Relaxed structures from a DFT study of these cases:
- a single Rh adatom on bare GaN(10-10)
- a 2-atom Rh cluster on bare GaN(10-10)
- a 3-atom Rh cluster on bare GaN(10-10)
- a 4-atom Rh cluster on bare GaN(10-10)
- a 5-atom Rh cluster on bare GaN(10-10)
- a 6-atom Rh cluster on bare GaN(10-10)

They can include metastable forms and reference structures, such as a clean host or a free molecule. Learned potentials proposed many of the starting structures, and made any amorphous part.

A slab (Ga48N48Rh6, net moment 4 μB), relaxed in rev-vdW-DF2 with the first 48 atoms held:
102
Lattice="10.8451 0 0 -4.9375 9.0948 0 0 0 27.6" pbc="T T F"
N 8.517 0.959 2
N 0.464 2.475 2
N 3.256 3.991 2
N 6.048 5.507 2
N -2.005 7.022 2
N 0.787 8.538 2
Ga 1.319 0.9 2.248
Ga 4.111 2.416 2.248
Ga 6.903 3.932 2.248
Ga -1.15 5.448 2.248
Ga 1.642 6.964 2.248
Ga 4.434 8.479 2.248
Ga 6.825 0.746 2.797
Ga -1.228 2.262 2.797
Ga 1.564 3.778 2.797
Ga 4.356 5.293 2.797
Ga -3.697 6.809 2.797
Ga -0.904 8.325 2.797
N 3.105 0.939 2.882
N 5.898 2.455 2.882
N -2.156 3.97 2.882
N 0.637 5.486 2.882
N 3.429 7.002 2.882
N -4.624 8.518 2.882
N 7.118 0.207 4.729
N -0.935 1.723 4.729
N 1.857 3.238 4.729
N 4.649 4.754 4.729
N -3.404 6.27 4.729
N -0.612 7.786 4.729
Ga -0.011 0.02 4.779
Ga 2.781 1.536 4.779
Ga 5.573 3.052 4.779
Ga -2.48 4.567 4.779
Ga 0.312 6.083 4.779
Ga 3.105 7.599 4.779
N 1.699 0.199 5.649
Ga 8.215 1.514 5.622
N 4.491 1.715 5.649
Ga 0.162 3.03 5.622
N 7.284 3.231 5.649
Ga 2.955 4.546 5.622
N -0.77 4.747 5.649
Ga 5.747 6.062 5.622
N 2.023 6.263 5.649
Ga -2.306 7.578 5.622
N 4.815 7.778 5.649
Ga 0.486 9.093 5.622
Ga 1.397 0.765 7.524
N 8.523 0.964 7.492
Ga 4.187 2.279 7.52
N 0.456 2.483 7.513
Ga 6.985 3.799 7.519
N 3.252 3.989 7.484
Ga -1.073 5.295 7.55
N 6.051 5.509 7.48
Ga 1.702 6.819 7.509
N -2.015 7.014 7.514
Ga 4.521 8.347 7.506
N 0.784 8.543 7.496
Ga 6.829 0.775 8.405
Ga 9.586 2.276 8.444
N 5.893 2.475 8.435
Ga 1.568 3.807 8.424
Ga 4.348 5.315 8.397
Ga 7.118 6.802 8.443
N 3.413 7.026 8.382
Ga -0.915 8.336 8.398
N -4.633 8.536 8.437
N 3.106 0.962 8.456
N 8.658 3.991 8.483
N 0.63 5.522 8.481
N 4.683 4.751 10.199
Ga 3.113 7.561 10.23
Ga 0.043 0.032 10.322
N 7.125 0.193 10.263
N 9.891 1.704 10.322
Ga 5.628 3.047 10.305
N 1.878 3.222 10.304
N 7.424 6.217 10.34
N -0.6 7.748 10.335
Ga 2.765 1.495 10.356
Ga 8.394 4.511 10.417
Ga 0.323 6.018 10.417
Ga 5.397 0.081 11.009
Ga 0.1 3.141 10.986
Ga -2.404 7.678 10.989
N 4.829 7.767 11.092
N 1.702 0.198 11.236
N 2.094 6.218 11.185
N 4.497 1.708 11.255
Ga 3.059 4.485 11.261
N -0.768 4.734 11.271
Ga 5.702 6.006 11.341
N 7.305 3.161 11.353
Ga 8.254 1.376 11.47
Rh 4.209 8.45 12.822
Rh 4.176 2.968 12.862
Rh 6.286 4.034 12.887
Rh 2.751 6.519 13.06
Rh 5.176 6.039 13.838
Rh 3.112 4.529 14.32
